Relaxed structures from a DFT study of these cases:
- solid Sn(C12H26N2) (C12H26N2 has SMILES CC([N-]C(C)(C)C)C(C)[N-]C(C)(C)C); molecular crystal, 8 formula units per primitive cell
- gaseous Sn(C12H26N2) (C12H26N2 has SMILES CC([N-]C(C)(C)C)C(C)[N-]C(C)(C)C); 8 formula units per primitive cell

They can include metastable forms, forms that only their symmetry keeps from distorting, and reference structures, such as a clean host or a free molecule. Many lattices were held, and may come from another functional.

The crystal (Sn(C12H26N2)), relaxed in rev-vdW-DF2 with the lattice free:
{"group": "P2_1/c", "cell": {"a": 23.213, "b": 6.328, "c": 21.591, "beta": 117.64}, "sites": [["C", "4e", 0.0414, 0.6951, 0.5865], ["C", "4e", 0.0719, 0.6826, 0.902], ["C", "4e", 0.0994, 0.0372, 0.5996], ["C", "4e", 0.1028, 0.6796, 0.1339], ["C", "4e", 0.1306, 0.0272, 0.9278], ["C", "4e", 0.1312, 0.1988, 0.7589], ["C", "4e", 0.1319, 0.7045, 0.4059], ["C", "4e", 0.1569, 0.5221, 0.2557], ["C", "4e", 0.1623, 0.697, 0.639], ["C", "4e", 0.1843, 0.6302, 0.3281], ["C", "4e", 0.1928, 0.6845, 0.9622], ["C", "4e", 0.2346, 0.7015, 0.8351], ["C", "4e", 0.2661, 0.2073, 0.6038], ["C", "4e", 0.3064, 0.2176, 0.7721], ["C", "4e", 0.315, 0.1188, 0.1454], ["C", "4e", 0.3388, 0.2, 0.4795], ["C", "4e", 0.3415, 0.0122, 0.0993], ["C", "4e", 0.3661, 0.7109, 0.6266], ["C", "4e", 0.3683, 0.18, 0.2761], ["C", "4e", 0.3714, 0.5538, 0.798], ["C", "4e", 0.3969, 0.1699, 0.0328], ["C", "4e", 0.3982, 0.5453, 0.4996], ["C", "4e", 0.4274, 0.2042, 0.8325], ["C", "4e", 0.4596, 0.2103, 0.548], ["H", "4e", 0.0028, 0.2214, 0.42], ["H", "4e", 0.0265, 0.7424, 0.363], ["H", "4e", 0.0379, 0.6726, 0.5343], ["H", "4e", 0.0421, 0.5367, 0.6084], ["H", "4e", 0.0561, 0.1253, 0.5933], ["H", "4e", 0.0714, 0.5149, 0.8876], ["H", "4e", 0.0719, 0.689, 0.953], ["H", "4e", 0.087, 0.1075, 0.888], ["H", "4e", 0.0922, 0.1852, 0.7744], ["H", "4e", 0.0967, 0.0171, 0.5475], ["H", "4e", 0.111, 0.2214, 0.2078], ["H", "4e", 0.1295, 0.0352, 0.9784], ["H", "4e", 0.1429, 0.1335, 0.631], ["H", "4e", 0.1598, 0.6778, 0.587], ["H", "4e", 0.1641, 0.5386, 0.6612], ["H", "4e", 0.17, 0.2012, 0.2978], ["H", "4e", 0.1737, 0.1157, 0.9334], ["H", "4e", 0.1932, 0.6902, 0.0135], ["H", "4e", 0.1937, 0.5174, 0.9482], ["H", "4e", 0.1976, 0.5051, 0.2429], ["H", "4e", 0.2082, 0.7207, 0.1727], ["H", "4e", 0.2094, 0.5061, 0.3679], ["H", "4e", 0.2142, 0.5962, 0.7892], ["H", "4e", 0.221, 0.2232, 0.0626], ["H", "4e", 0.2378, 0.7395, 0.4683], ["H", "4e", 0.2494, 0.6041, 0.8821], ["H", "4e", 0.2532, 0.1086, 0.6374], ["H", "4e", 0.2621, 0.2033, 0.2331], ["H", "4e", 0.2785, 0.7224, 0.3377], ["H", "4e", 0.2872, 0.1042, 0.5786], ["H", "4e", 0.2891, 0.5048, 0.6592], ["H", "4e", 0.2921, 0.2206, 0.9657], ["H", "4e", 0.3005, 0.5002, 0.5458], ["H", "4e", 0.3043, 0.0492, 0.7579], ["H", "4e", 0.3061, 0.2282, 0.8229], ["H", "4e", 0.3269, 0.6911, 0.1266], ["H", "4e", 0.3291, 0.6435, 0.7598], ["H", "4e", 0.3377, 0.0436, 0.5014], ["H", "4e", 0.3423, 0.1764, 0.4307], ["H", "4e", 0.3535, 0.6367, 0.486], ["H", "4e", 0.3721, 0.5676, 0.8493], ["H", "4e", 0.3854, 0.7094, 0.0948], ["H", "4e", 0.402, 0.522, 0.451], ["H", "4e", 0.4055, 0.7009, 0.6808], ["H", "4e", 0.4158, 0.6279, 0.8015], ["H", "4e", 0.4263, 0.0353, 0.8192], ["H", "4e", 0.4276, 0.2158, 0.8835], ["H", "4e", 0.4402, 0.6401, 0.5359], ["H", "4e", 0.4603, 0.053, 0.5706], ["H", "4e", 0.4635, 0.1856, 0.4996], ["H", "4e", 0.4734, 0.227, 0.3384], ["H", "4e", 0.4972, 0.701, 0.415], ["N", "4e", 0.1063, 0.6578, 0.2033], ["N", "4e", 0.1294, 0.715, 0.3368], ["N", "4e", 0.3704, 0.1982, 0.2094], ["N", "4e", 0.393, 0.1457, 0.0984], ["Sn", "4e", 0.0511, 0.6947, 0.7436], ["Sn", "4e", 0.4489, 0.2121, 0.6947]]}

A free molecule (12 C, 26 H, 2 N and 1 Sn atoms), relaxed in rev-vdW-DF2:
41
pbc="F F F"
H -0.043 -0.427 2.99
H -0.07 -2.01 2.169
H -1.304 -0.775 1.785
H 1.225 -1.361 -2.403
H 2.361 -1.455 -1.03
H 1.732 0.128 -1.572
H 3.239 0.822 0.757
H 3.591 2.512 1.186
H 2.768 2.132 -0.356
H 0.684 1.767 3.425
H 2.367 2.362 3.349
H 2.024 0.643 3.063
H 0.898 3.709 0.199
H 1.71 4.11 1.729
H 0.014 3.555 1.747
H -3.507 0.239 -1.497
H -3.774 -0.989 -2.755
H -2.557 0.292 -3.011
H -0.846 -1.522 -3.506
H -0.568 -2.846 -2.339
H -2.107 -2.754 -3.22
H -1.897 -2.852 -0.09
H -3.376 -2.838 -1.079
H -3.127 -1.59 0.177
H 1.696 -0.621 1.135
H 0.114 -2.117 -0.235
Sn -1.056 1.597 -0.525
N 0.493 1.085 0.757
N -0.93 -0.425 -0.974
C -0.243 -0.929 2.035
C 1.472 -0.932 -1.424
C 2.851 1.851 0.706
C 1.645 1.662 2.899
C 0.993 3.42 1.26
C -3.004 -0.378 -2.259
C -1.322 -2.151 -2.738
C -2.624 -2.195 -0.593
C 0.641 -0.373 0.907
C 0.296 -1.044 -0.442
C 1.476 1.972 1.397
C -1.935 -1.276 -1.625
